Relaxed crystal structures

MgSiO2(OH)2 (Pm), relaxed in r2SCAN+rVV10:
{"group": "Pm", "cell": {"a": 4.745, "b": 2.815, "c": 4.294, "beta": 87.14}, "sites": [["Mg", "1a", 0, 0, 0], ["Si", "1b", 0.5, 0.5, 0.5465], ["O", "1a", 0.3762, 0, 0.2869], ["O", "1a", 0.6325, 0, 0.7574], ["O", "1b", 0.1823, 0.5, 0.7387], ["O", "1b", 0.8259, 0.5, 0.3065], ["H", "1a", 0.4874, 0, 0.0767], ["H", "1b", 0.9727, 0.5, 0.4739]]}

MgGeO2(OH)2 (P21/c), relaxed in r2SCAN+rVV10:
{"group": "P2_1/c", "cell": {"a": 5.972, "b": 4.285, "c": 5.543, "beta": 120.12}, "sites": [["Mg", "2a", 0, 0, 0], ["Ge", "2b", 0.5, 0, 0], ["O", "4e", 0.1971, 0.2546, 0.3578], ["O", "4e", 0.6597, 0.2308, 0.3457], ["H", "4e", 0.2575, 0.0553, 0.4795]]}

MgMnO2(OH)2 (P21/c), relaxed in r2SCAN+rVV10:
{"group": "P2_1/c", "cell": {"a": 5.937, "b": 4.296, "c": 5.549, "beta": 120.2}, "sites": [["Mg", "2a", 0, 0, 0], ["Mn", "2b", 0.5, 0, 0], ["O", "4e", 0.1953, 0.2515, 0.3577], ["O", "4e", 0.6571, 0.2321, 0.343], ["H", "4e", 0.2597, 0.0562, 0.4813]]}

MgGeO2(OH)2 (Fdd2), relaxed in r2SCAN+rVV10:
{"group": "Fdd2", "cell": {"a": 9.702, "b": 8.518, "c": 5.96}, "sites": [["Mg", "8a", 0, 0, 0], ["Ge", "8a", 0, 0, 0.4958], ["O", "16b", 0.1795, 0.1214, 0.9798], ["O", "16b", 0.1687, 0.1269, 0.5137], ["H", "16b", 0.2389, 0.0245, 0.9863]]}

MgGeO2(OH)2 (P21/c), relaxed in r2SCAN:
{"group": "P2_1/c", "cell": {"a": 5.991, "b": 4.295, "c": 5.554, "beta": 120.09}, "sites": [["Mg", "2a", 0, 0, 0], ["Ge", "2b", 0.5, 0, 0], ["O", "4e", 0.1976, 0.2549, 0.3583], ["O", "4e", 0.6593, 0.2307, 0.3458], ["H", "4e", 0.258, 0.0566, 0.4794]]}
